Relaxed structures: P41212 SiO2(001) on C2/c BiVO4(010)

1 cell of SiO2(001) on 1 of BiVO4(010), with [010] along [001]; the film is strained by +3.3% and +3.2% in the plane and −1.5% along its normal. The learned potential PET-MAD placed the film on the substrate, for up to three pairs of terminations. DFT then relaxed up to 6 Å on each side of the interface, with the rest of the substrate held and the rest of the film rigid, and the same atoms of each slab alone.

The interface (8 Bi, 54 O, 11 Si and 8 V atoms), relaxed in r2SCAN+rVV10:
81
Lattice="5.1104 0 0 0.0016 5.1177 0 0 0 56" pbc="T T F"
O 2.017 1.145 7.455
O 0.517 3.979 7.46
V 1.276 0.001 8.397
Bi 3.841 2.563 8.431
O 5.075 0.831 9.303
O 2.606 4.291 9.283
O 2.585 1.801 10.243
O 5.09 3.321 10.236
V 1.279 2.558 11.138
Bi 3.837 5.117 11.14
O 0.594 1.327 12.084
O 1.96 3.794 12.078
O 3.12 1.288 13.186
O 4.547 3.829 13.186
Bi 1.278 0 14.103
V 3.834 2.559 14.108
O 0 1.835 15.024
O 2.557 3.282 15.024
O 2.556 0.724 16.062
O 0.001 4.394 16.062
V 3.833 0 16.979
Bi 1.278 2.559 16.983
O 4.546 1.271 17.9
O 3.121 3.847 17.9
O 1.991 1.271 18.968
O 0.566 3.847 18.968
V 1.278 0 19.89
Bi 3.834 2.559 19.885
O 0.001 0.724 20.806
O 2.556 4.394 20.806
O 2.555 1.835 21.845
O 0.001 3.282 21.845
Bi 3.833 0 22.766
V 1.278 2.559 22.761
O 0.565 1.288 23.683
O 1.992 3.83 23.683
O 3.095 1.276 24.73
O 4.57 3.805 24.755
Bi 1.294 0.006 25.627
V 3.819 2.547 25.669
O 5.026 1.779 26.634
O 2.575 3.294 26.568
O 2.56 0.722 27.562
O 0.062 4.365 27.694
V 3.9 0.239 28.418
Bi 1.174 2.842 28.794
O 4.519 1.523 29.281
O 3.161 4.253 29.64
O 0.453 3.812 30.57
Si 4.032 3.9 31.029
O 3.414 2.533 31.612
O 3.737 5.073 32.087
Si 3.378 1.381 32.738
O 1.887 1.409 33.335
O 4.444 1.654 33.917
Si 0.789 1.272 34.502
O 0.834 4.861 35.024
O 1.067 2.3 35.717
Si 1.193 3.83 36.217
O 2.726 4.027 36.69
O 0.171 4.13 37.433
Si 3.747 4.325 37.906
O 3.551 0.74 38.38
O 3.441 3.298 39.117
Si 3.252 1.764 39.594
O 1.719 1.564 40.066
O 4.274 1.463 40.809
Si 0.697 1.27 41.283
O 0.891 4.855 41.759
O 1.005 2.296 42.494
Si 1.193 3.83 42.972
O 2.726 4.027 43.444
O 0.172 4.13 44.191
Si 3.745 4.293 44.667
O 3.533 0.693 45.178
O 3.475 3.251 45.868
Si 3.303 1.739 46.389
O 1.786 1.601 46.938
O 4.383 1.411 47.549
Si 0.714 0.748 47.773
O 1 4.593 48.537

The strained slab of P41212 SiO2(001) alone (22 O and 11 Si atoms), relaxed in r2SCAN+rVV10:
33
Lattice="5.1104 0 0 0.0016 5.1177 0 0 0 32" pbc="T T F"
O 0.503 4.158 7.177
Si 4.285 3.848 7.829
O 3.627 2.4 8.019
O 3.368 4.914 8.604
Si 3.281 1.313 9.161
O 1.794 1.568 9.719
O 4.343 1.501 10.372
Si 0.74 1.273 10.901
O 0.896 4.858 11.396
O 0.999 2.3 12.122
Si 1.195 3.827 12.606
O 2.729 4.025 13.078
O 0.174 4.128 13.821
Si 3.75 4.322 14.294
O 3.554 0.737 14.768
O 3.444 3.295 15.505
Si 3.254 1.761 15.982
O 1.722 1.561 16.454
O 4.277 1.46 17.198
Si 0.7 1.267 17.672
O 0.894 4.852 18.147
O 1.008 2.294 18.882
Si 1.195 3.827 19.36
O 2.729 4.025 19.833
O 0.175 4.127 20.579
Si 3.748 4.29 21.055
O 3.536 0.69 21.567
O 3.478 3.248 22.256
Si 3.306 1.736 22.778
O 1.789 1.598 23.327
O 4.386 1.409 23.937
Si 0.717 0.745 24.161
O 1.003 4.59 24.925

The interface (8 Bi, 54 O, 11 Si and 8 V atoms), relaxed in r2SCAN+rVV10:
81
Lattice="5.1104 0 0 0.0016 5.1177 0 0 0 56" pbc="T T F"
O 2.017 1.145 7.453
O 0.517 3.979 7.458
V 1.276 0.001 8.395
Bi 3.841 2.563 8.429
O 5.075 0.831 9.301
O 2.606 4.291 9.282
O 2.585 1.801 10.241
O 5.09 3.321 10.234
V 1.279 2.558 11.136
Bi 3.837 5.117 11.138
O 0.594 1.327 12.082
O 1.96 3.794 12.076
O 3.12 1.288 13.184
O 4.547 3.829 13.184
Bi 1.278 0 14.101
V 3.834 2.559 14.106
O 0 1.835 15.022
O 2.557 3.282 15.022
O 2.556 0.724 16.061
O 0.001 4.394 16.061
V 3.833 0 16.977
Bi 1.278 2.559 16.982
O 4.546 1.271 17.898
O 3.121 3.847 17.898
O 1.991 1.271 18.966
O 0.566 3.847 18.966
V 1.278 0 19.888
Bi 3.834 2.559 19.883
O 0.001 0.724 20.804
O 2.556 4.394 20.804
O 2.555 1.835 21.843
O 0.001 3.282 21.843
Bi 3.833 0 22.764
V 1.278 2.559 22.759
O 0.565 1.288 23.681
O 1.992 3.83 23.681
O 3.102 1.31 24.747
O 4.571 3.846 24.732
Bi 1.265 5.112 25.622
V 3.846 2.569 25.665
O 5.092 1.829 26.566
O 2.629 3.327 26.625
O 0.001 4.41 27.563
O 2.516 0.764 27.684
V 3.791 4.919 28.432
Bi 1.407 2.308 28.771
O 3.158 3.635 29.287
O 4.541 0.903 29.646
O 2.131 1.333 30.544
Si 3.656 1.258 31.025
O 4.274 2.628 31.619
O 3.952 0.095 32.096
Si 3.886 3.737 32.729
O 2.388 3.453 33.264
O 4.938 3.626 33.946
Si 1.348 3.788 34.456
O 1.554 0.197 34.943
O 1.603 2.756 35.672
Si 1.823 1.232 36.156
O 3.356 1.035 36.628
O 0.801 0.932 37.371
Si 4.377 0.738 37.844
O 4.183 4.322 38.319
O 4.071 1.765 39.055
Si 3.883 3.298 39.532
O 2.35 3.499 40.004
O 4.905 3.599 40.748
Si 1.329 3.792 41.221
O 1.521 0.207 41.697
O 1.636 2.766 42.432
Si 1.823 1.232 42.91
O 3.356 1.035 43.383
O 0.799 0.963 44.132
Si 4.375 0.793 44.613
O 4.189 4.412 45.169
O 4.064 1.856 45.782
Si 3.952 3.359 46.359
O 2.474 3.604 46.963
O 5.075 3.523 47.511
Si 1.362 2.785 47.785
O 1.592 1.495 48.539

The strained slab of P41212 SiO2(001) alone (22 O and 11 Si atoms), relaxed in r2SCAN+rVV10:
33
Lattice="5.1104 0 0 0.0016 5.1177 0 0 0 32" pbc="T T F"
O 2.016 1.03 7.101
Si 3.346 0.782 7.775
O 4.056 4.478 7.985
O 4.202 1.876 8.573
Si 4.362 3.382 9.131
O 0.757 3.517 9.677
O 3.317 3.631 10.347
Si 1.796 3.795 10.87
O 1.552 0.19 11.386
O 1.569 2.748 12.084
Si 1.817 1.236 12.591
O 3.35 1.039 13.063
O 0.795 0.936 13.806
Si 4.371 0.742 14.279
O 4.177 4.327 14.753
O 4.065 1.769 15.49
Si 3.877 3.302 15.967
O 2.344 3.503 16.439
O 4.899 3.603 17.182
Si 1.323 3.797 17.657
O 1.515 0.211 18.132
O 1.63 2.77 18.867
Si 1.817 1.236 19.345
O 3.35 1.039 19.818
O 0.793 0.967 20.567
Si 4.369 0.797 21.048
O 4.183 4.417 21.604
O 4.058 1.86 22.217
Si 3.946 3.363 22.794
O 2.468 3.608 23.398
O 5.069 3.527 23.946
Si 1.356 2.789 24.22
O 1.586 1.499 24.974

The interface (8 Bi, 54 O, 11 Si and 8 V atoms), relaxed in r2SCAN+rVV10:
81
Lattice="5.1104 0 0 0.0016 5.1177 0 0 0 56" pbc="T T F"
O 2.406 1.825 7.583
O 0.123 3.327 7.612
V 1.275 2.559 8.539
Bi 3.843 5.098 8.57
O 0.452 1.229 9.425
O 2.111 3.873 9.436
O 3.075 1.259 10.381
O 4.592 3.86 10.382
Bi 1.28 0.001 11.285
V 3.83 2.558 11.281
O 5.068 1.871 12.221
O 2.597 3.245 12.226
O 2.556 0.724 13.313
O 0.001 4.394 13.313
V 3.833 0 14.229
Bi 1.278 2.559 14.234
O 4.546 1.271 15.151
O 3.121 3.847 15.151
O 1.991 1.271 16.218
O 0.566 3.847 16.218
V 1.278 0 17.14
Bi 3.834 2.559 17.135
O 0.001 0.724 18.056
O 2.556 4.394 18.056
O 2.555 1.835 19.095
O 0.001 3.282 19.095
Bi 3.833 0 20.016
V 1.278 2.559 20.011
O 0.565 1.288 20.933
O 1.992 3.83 20.933
O 3.12 1.288 22.001
O 4.547 3.829 22.001
Bi 1.278 0 22.918
V 3.834 2.559 22.922
O 0 1.835 23.838
O 2.557 3.282 23.838
O 2.558 0.742 24.889
O 5.084 4.379 24.865
V 3.839 0.004 25.806
Bi 1.277 2.552 25.77
O 4.606 1.241 26.721
O 3.087 3.901 26.743
O 0.531 3.934 27.743
O 2.115 1.344 27.76
V 1.436 5.051 28.572
Bi 3.713 2.396 28.883
O 2.597 4.252 29.452
O 0.379 0.788 29.776
O 2.743 1.629 30.657
Si 1.225 1.411 31.085
O 0.542 2.853 31.438
O 0.955 0.312 32.238
Si 0.538 3.928 32.671
O 4.144 3.907 33.242
O 1.588 3.481 33.81
Si 3.097 3.463 34.385
O 3.339 1.946 34.876
O 3.273 4.5 35.614
Si 3.552 0.901 36.091
O 5.086 1.098 36.564
O 2.531 1.201 37.307
Si 0.997 1.395 37.779
O 0.802 2.928 38.254
O 0.69 0.368 38.99
Si 0.503 3.953 39.468
O 4.08 3.752 39.94
O 1.525 3.652 40.683
Si 3.059 3.458 41.157
O 3.251 1.926 41.633
O 3.367 4.485 42.368
Si 3.552 0.901 42.845
O 5.086 1.098 43.318
O 2.532 1.2 44.065
Si 0.995 1.363 44.541
O 0.785 2.881 45.052
O 0.725 0.322 45.742
Si 0.554 3.928 46.263
O 4.147 3.789 46.812
O 1.634 3.6 47.422
Si 3.076 2.937 47.647
O 3.36 1.663 48.41
